Relaxed point defects in ZnGeTeO6 (P321)

Each is one defect in a periodic cell, named by the atoms that it adds and removes. Nearby atoms may have rearranged, and its site needn't be the most stable one. Unless it was free, the lattice is the bulk crystal's, which may come from another functional.

One Zn vacancy (Ge9O54Te9Zn8, charge -1, atomic moments summing to 0.9 μB), loosely relaxed in r2SCAN:
80
Lattice="8.4855 0 -4.5525 -4.2428 7.3487 -4.5525 4.2428 7.3487 4.5525" pbc="T T T"
O 1.457 9.055 -5.858
O 7.228 3.898 -5.779
O 4.218 4.068 -5.85
O -0.276 6.504 -5.774
O 7.071 8.972 -5.812
O 5.748 11.657 -5.766
O 2.902 6.566 -5.714
O 5.59 6.565 -5.627
O 4.231 8.937 -5.627
Zn 5.795 4.676 -4.573
Te 4.161 7.349 -4.549
Zn 5.785 10.03 -4.543
O 7.105 0.783 -3.484
O 4.235 5.761 -3.476
O 5.586 8.134 -3.476
O -2.902 8.151 -3.462
O 8.495 13.103 -3.492
O 5.744 3.065 -3.372
O 2.895 8.134 -3.393
O 8.242 8.195 -3.351
O 8.455 3.269 -3.26
O 2.992 3.43 -3.327
O 7.09 5.743 -3.273
O -0.29 8.183 -3.314
O 1.506 10.389 -3.328
O 4.217 10.632 -3.255
O 7.226 10.801 -3.347
O 5.673 13.027 -3.275
O 1.454 5.644 -3.245
O -1.418 5.734 -3.249
Ge 7.176 2.256 -2.279
Te 4.268 2.437 -2.302
Te 0.019 4.911 -2.253
Ge 2.934 5.087 -2.274
Ge 6.818 7.349 -2.295
Ge -1.658 7.353 -2.267
Ge 2.955 9.6 -2.275
Te -0.004 9.773 -2.331
Te 8.488 9.79 -2.33
Ge 7.192 12.449 -2.277
Te 8.487 4.907 -2.232
Te 4.242 12.267 -2.215
O 2.842 1.607 -1.29
O 4.209 4.089 -1.284
O 1.429 9.012 -1.277
O 7.087 8.951 -1.299
O 9.916 9.004 -1.297
O -0.03 11.419 -1.3
O 7.227 3.914 -1.214
O 1.491 4.293 -1.18
O -0.247 6.499 -1.204
O 8.246 6.512 -1.227
O 2.981 11.235 -1.204
O 5.758 11.647 -1.223
O 0.009 1.576 -1.091
O 2.871 6.565 -1.07
O 5.601 6.55 -1.095
O 11.349 6.565 -1.097
O 4.267 8.94 -1.065
O 1.352 13.894 -1.087
Zn 1.559 2.679 -0.007
Zn 5.796 4.642 0.006
Zn 1.141 7.348 -0.017
Zn 9.614 7.343 0.01
Te 12.719 7.344 -0.007
Te 4.247 7.35 0.003
Zn 5.809 10.051 0.012
Zn 1.556 12.006 -0.008
O 4.258 5.767 1.089
O 2.873 8.128 1.091
O 5.612 8.139 1.092
O 2.974 3.454 1.209
O 8.251 8.194 1.21
O 1.505 10.383 1.204
O 1.433 5.687 1.287
O 7.08 5.727 1.261
O 4.212 10.608 1.282
Ge 2.951 5.091 2.272
Ge 6.853 7.338 2.283
Ge 2.95 9.604 2.274
